Relaxed crystal structures

Na2PdSn (F-43m), relaxed in r2SCAN:
{"group": "F-43m", "cell": {"a": 6.844}, "sites": [["Sn", "4a", 0, 0, 0], ["Pd", "4c", 0.25, 0.25, 0.25], ["Na", "4b", 0.5, 0.5, 0.5], ["Na", "4d", 0.75, 0.75, 0.75]]}

TmMg7Pd8Sn8 (F-43m), relaxed in r2SCAN:
{"group": "F-43m", "cell": {"a": 12.671}, "sites": [["Tm", "4a", 0, 0, 0], ["Mg", "4b", 0.5, 0.5, 0.5], ["Mg", "24g", -0.0009, 0.25, 0.25], ["Sn", "24f", 0.2549, 0, 0], ["Sn", "4c", 0.25, 0.25, 0.25], ["Sn", "4d", 0.75, 0.75, 0.75], ["Pd", "16e", 0.1261, 0.1261, 0.1261], ["Pd", "16e", 0.625, 0.625, 0.625]]}

TmPd2Sn (Fm-3m), relaxed in r2SCAN:
{"group": "Fm-3m", "cell": {"a": 6.687}, "sites": [["Sn", "4a", 0, 0, 0], ["Tm", "4b", 0.5, 0.5, 0.5], ["Pd", "8c", 0.25, 0.25, 0.25]]}

Mg4Pd5Sn4 (P-43m), relaxed in PBEsol:
{"group": "P-43m", "cell": {"a": 6.307}, "sites": [["Pd", "1a", 0, 0, 0], ["Pd", "1b", 0.5, 0.5, 0.5], ["Pd", "3d", 0.5, 0, 0], ["Sn", "4e", 0.2533, 0.2533, 0.2533], ["Mg", "4e", 0.7458, 0.7458, 0.7458]]}

Mg8Pd9Sn8 (F-43m), relaxed in r2SCAN:
{"group": "F-43m", "cell": {"a": 12.627}, "sites": [["Pd", "4a", 0, 0, 0], ["Pd", "24f", 0.2461, 0, 0], ["Pd", "4c", 0.25, 0.25, 0.25], ["Pd", "4d", 0.75, 0.75, 0.75], ["Sn", "16e", 0.1279, 0.1279, 0.1279], ["Sn", "16e", 0.6245, 0.6245, 0.6245], ["Mg", "16e", 0.8714, 0.8714, 0.8714], ["Mg", "16e", 0.3769, 0.3769, 0.3769]]}

MgPdSn (R-3m), relaxed in r2SCAN:
{"group": "R-3m", "cell": {"a": 4.475, "c": 21.308}, "sites": [["Mg", "3a", 0, 0, 0], ["Mg", "3b", 0, 0, 0.5], ["Pd", "6c", 0, 0, 0.1269], ["Sn", "6c", 0, 0, 0.2552]]}
